Relaxed crystal structures

CdMn3S4 (P-43m), relaxed in r2SCAN:
{"group": "P-43m", "cell": {"a": 5.635}, "sites": [["Mn", "3c", 0, 0.5, 0.5], ["Cd", "1a", 0, 0, 0], ["S", "4e", 0.2594, 0.2594, 0.2594]]}

CdCo3S4 (P-43m), relaxed in r2SCAN:
{"group": "P-43m", "cell": {"a": 5.408}, "sites": [["Co", "3c", 0, 0.5, 0.5], ["Cd", "1a", 0, 0, 0], ["S", "4e", 0.2667, 0.2667, 0.2667]]}

CdFe2S4 (P-3m1), relaxed in r2SCAN:
{"group": "P-3m1", "cell": {"a": 3.777, "c": 12.191}, "sites": [["Cd", "1a", 0, 0, 0], ["Fe", "2d", "1/3", "2/3", 0.3019], ["S", "2d", "1/3", "2/3", 0.1229], ["S", "2d", "1/3", "2/3", 0.6363]]}

CdFe2S4 (I-4), relaxed in r2SCAN:
{"group": "I-4", "cell": {"a": 5.561, "c": 10.232}, "sites": [["Cd", "2a", 0, 0, 0], ["Fe", "2b", 0, 0, 0.5], ["Fe", "2c", 0, 0.5, 0.25], ["S", "8g", 0.2623, 0.2847, 0.1325]]}

CsCd4Fe5S12 (P1), relaxed in r2SCAN:
{"group": "P1", "cell": {"a": 8.481, "b": 8.565, "c": 8.765, "alpha": 108.29, "beta": 105.7, "gamma": 107.52}, "sites": [["Cs", "1a", -0.0116, 0.005, 0.0005], ["Fe", "1a", 0.0415, 0.5053, 0.6568], ["Fe", "1a", 0.3787, 0.3096, 0.6086], ["Fe", "1a", 0.6678, 0.058, 0.5059], ["Fe", "1a", 0.3045, 0.6049, 0.3774], ["Fe", "1a", 0.6032, 0.3622, 0.301], ["Cd", "1a", 0.4817, 0.6611, 0.0468], ["Cd", "1a", 0.827, 0.4464, 0.9848], ["Cd", "1a", 0.9884, 0.8427, 0.4408], ["Cd", "1a", 0.4273, 0.983, 0.8253], ["S", "1a", 0.172, 0.4045, 0.478], ["S", "1a", 0.2455, 0.7509, 0.9034], ["S", "1a", 0.4607, 0.1657, 0.4015], ["S", "1a", 0.6161, 0.5548, 0.8325], ["S", "1a", 0.7555, 0.9363, 0.2972], ["S", "1a", 0.9114, 0.2888, 0.7341], ["S", "1a", 0.1144, 0.6959, 0.236], ["S", "1a", 0.2327, 0.1224, 0.7051], ["S", "1a", 0.3873, 0.4433, 0.1843], ["S", "1a", 0.546, 0.852, 0.5971], ["S", "1a", 0.6945, 0.2271, 0.1004], ["S", "1a", 0.8411, 0.5959, 0.5324]]}

Cd3MnFe7GaS16 (C2), relaxed in r2SCAN:
{"group": "C2", "cell": {"a": 17.442, "b": 10.277, "c": 7.802, "beta": 116.6}, "sites": [["Mn", "2a", 0, -0.004, 0], ["Cd", "4c", 0.2518, 0.0005, 0.7532], ["Cd", "2b", 0, 0.503, 0.5], ["Ga", "2a", 0, 0.5011, 0], ["Fe", "4c", 0.2502, 0.4994, 0.7486], ["Fe", "2b", 0, 0.0009, 0.5], ["Fe", "4c", 0.1218, 0.2475, 0.3695], ["Fe", "4c", 0.3753, 0.2527, 0.1225], ["S", "4c", 0.1298, 0.1229, 0.1447], ["S", "4c", 0.3851, 0.1384, 0.8827], ["S", "4c", 0.6382, 0.1358, 0.6504], ["S", "4c", 0.8866, 0.1318, 0.3962], ["S", "4c", 0.0068, 0.8738, 0.7427], ["S", "4c", 0.2586, 0.8663, 0.4867], ["S", "4c", 0.4983, 0.8656, 0.2292], ["S", "4c", 0.7534, 0.8671, 0.9785]]}

Cd3MnFe4Ga4S16 (P-42m), relaxed in r2SCAN:
{"group": "P-42m", "cell": {"a": 5.224, "c": 22.652}, "sites": [["Mn", "1a", 0, 0, 0], ["Fe", "4m", 0, 0.5, 0.1183], ["Cd", "2h", 0.5, 0.5, 0.2443], ["Ga", "4m", 0, 0.5, 0.3719], ["Cd", "1c", 0, 0, 0.5], ["S", "4n", 0.261, 0.261, 0.0615], ["S", "4n", 0.2324, 0.2324, 0.8252], ["S", "4n", 0.228, 0.228, 0.312], ["S", "4n", 0.2714, 0.2714, 0.5681]]}

Cd3MnFe4Ga4S16 (P-42m), relaxed in HSE06:
{"group": "P-42m", "cell": {"a": 5.244, "c": 23.034}, "sites": [["Mn", "1a", 0, 0, 0], ["Fe", "4m", 0, 0.5, 0.1207], ["Cd", "2h", 0.5, 0.5, 0.2471], ["Ga", "4m", 0, 0.5, 0.3733], ["Cd", "1c", 0, 0, 0.5], ["S", "4n", 0.2598, 0.2598, 0.0639], ["S", "4n", 0.2351, 0.2351, 0.8225], ["S", "4n", 0.2302, 0.2302, 0.3145], ["S", "4n", 0.2693, 0.2693, 0.5678]]}

Cd4MnFe4Al6S20 (I-42m), relaxed in r2SCAN:
{"group": "I-42m", "cell": {"a": 5.213, "c": 56.969}, "sites": [["Mn", "2a", 0, 0, 0], ["Fe", "8h", 0, 0.5, 0.0471], ["Cd", "4e", 0, 0, 0.4027], ["Cd", "4e", 0, 0, 0.1991], ["Al", "8h", 0, 0.5, 0.1481], ["Al", "4d", 0, 0.5, 0.25], ["S", "8i", 0.2612, 0.2612, 0.0245], ["S", "8i", 0.2321, 0.2321, 0.9303], ["S", "8i", 0.2309, 0.2309, 0.1249], ["S", "8i", 0.2686, 0.2686, 0.8286], ["S", "8i", 0.2684, 0.2684, 0.2267]]}

Cd4MnFe4Al6S20 (C2), relaxed in r2SCAN:
{"group": "C2", "cell": {"a": 7.857, "b": 51.098, "c": 5.553, "beta": 135.06}, "sites": [["Mn", "2a", 0, -0.0002, 0], ["Cd", "2a", 0, 0.1999, 0], ["Cd", "2a", 0, 0.4004, 0], ["Cd", "2a", 0, 0.5997, 0], ["Cd", "2a", 0, 0.8002, 0], ["Fe", "2a", 0, 0.5, 0], ["Fe", "2a", 0, 0.0986, 0], ["Fe", "2b", 0, 0.5486, 0.5], ["Fe", "2b", 0, 0.951, 0.5], ["Al", "2a", 0, 0.3002, 0], ["Al", "2a", 0, 0.6997, 0], ["Al", "2a", 0, 0.9006, 0], ["Al", "2b", 0, 0.1496, 0.5], ["Al", "2b", 0, 0.3504, 0.5], ["Al", "2b", 0, 0.75, 0.5], ["S", "4c", 0.2747, 0.0247, 0.0239], ["S", "4c", 0.2786, 0.2267, 0.013], ["S", "4c", 0.2762, 0.4274, 0.0099], ["S", "4c", 0.2795, 0.626, 0.016], ["S", "4c", 0.2785, 0.8271, 0.0133], ["S", "4c", 0.7497, 0.9751, 0.4729], ["S", "4c", 0.7351, 0.1728, 0.4576], ["S", "4c", 0.7339, 0.3735, 0.4561], ["S", "4c", 0.7401, 0.5723, 0.4562], ["S", "4c", 0.735, 0.7732, 0.4565]]}

Cd4MnFe4Al6S20 (R-3m), relaxed in r2SCAN:
{"group": "R-3m", "cell": {"a": 7.266, "c": 89.266}, "sites": [["Cd", "6c", 0, 0, 0.0251], ["Cd", "6c", 0, 0, 0.2249], ["Cd", "6c", 0, 0, 0.4255], ["Cd", "6c", 0, 0, 0.625], ["Mn", "6c", 0, 0, 0.825], ["Fe", "6c", 0, 0, 0.1003], ["Fe", "18h", 0.5006, 0.4994, 0.1991], ["Al", "6c", 0, 0, 0.3], ["Al", "3b", 0, 0, 0.5], ["Al", "9e", 0.5, 0, 0], ["Al", "18h", 0.4999, 0.5001, 0.4], ["S", "6c", 0, 0, 0.0529], ["S", "6c", 0, 0, 0.2527], ["S", "6c", 0, 0, 0.4534], ["S", "6c", 0, 0, 0.6528], ["S", "6c", 0, 0, 0.8509], ["S", "18h", 0.8143, 0.1857, 0.0157], ["S", "18h", 0.8143, 0.1857, 0.2153], ["S", "18h", 0.8156, 0.1844, 0.4155], ["S", "18h", 0.814, 0.186, 0.6157], ["S", "18h", 0.8211, 0.1789, 0.8168]]}
